Relaxed crystal structures

AgRuF8 (P-1), relaxed in PBE:
{"group": "P-1", "cell": {"a": 6.142, "b": 5.104, "c": 5.971, "alpha": 93.44, "beta": 117.72, "gamma": 92.94}, "sites": [["Ru", "1a", 0, 0, 0], ["Ag", "1g", 0, 0.5, 0.5], ["F", "2i", 0.1444, 0.2354, 0.306], ["F", "2i", 0.1453, 0.2235, 0.8565], ["F", "2i", 0.2763, 0.814, 0.1289], ["F", "2i", 0.3041, 0.7135, 0.6456]]}

AgRuF8 (P4/nmm), relaxed in PBE:
{"group": "P4/nmm", "origin": 2, "cell": {"a": 5.773, "c": 13.228}, "sites": [["Ag", "2c", 0.25, 0.25, 0.0037], ["Ru", "2c", 0.25, 0.25, 0.3417], ["F", "4d", 0, 0, 0], ["F", "2c", 0.25, 0.25, 0.1987], ["F", "2c", 0.25, 0.25, 0.4812], ["F", "8j", 0.0242, 0.0242, 0.3397]]}

AgRuF7 (Imma), relaxed in PBE:
{"group": "Imma", "cell": {"a": 7.859, "b": 11.607, "c": 7.435}, "sites": [["Ag", "4c", 0.25, 0.25, 0.25], ["Ru", "4b", 0, 0, 0.5], ["F", "4e", 0, 0.25, 0.1756], ["F", "8h", 0, 0.4841, 0.7485], ["F", "16j", 0.1709, 0.3853, 0.4808]]}

AgRuF8 (C2), relaxed in PBE:
{"group": "I2", "cell": {"a": 6.745, "b": 6.149, "c": 8.174, "beta": 88.38}, "sites": [["Ru", "2a", 0, 0, 0], ["Ag", "2b", 0.5, 0.2412, 0], ["F", "4c", 0.2892, -0.0054, 0.0149], ["F", "4c", 0.303, 0.4593, 0.0162], ["F", "4c", 0.9838, 0.783, 0.1605], ["F", "4c", 0.9809, 0.2084, 0.1625]]}

AgRuF8 (Fd-3m), relaxed in PBE:
{"group": "Fd-3m", "origin": 2, "cell": {"a": 10.479}, "sites": [["Ag", "8a", 0.125, 0.125, 0.125], ["Ru", "8b", 0.375, 0.375, 0.375], ["F", "16c", 0, 0, 0], ["F", "48f", 0.4492, 0.125, 0.125]]}

AgRuF8 (P4/nmm), relaxed in PBE:
{"group": "P4/nmm", "origin": 2, "cell": {"a": 5.769, "c": 12.957}, "sites": [["Ag", "2a", 0.75, 0.25, 0], ["Ru", "2c", 0.25, 0.25, 0.3422], ["F", "4d", 0, 0, 0], ["F", "2c", 0.25, 0.25, 0.1981], ["F", "2c", 0.25, 0.25, 0.4844], ["F", "8j", 0.0237, 0.0237, 0.3405]]}
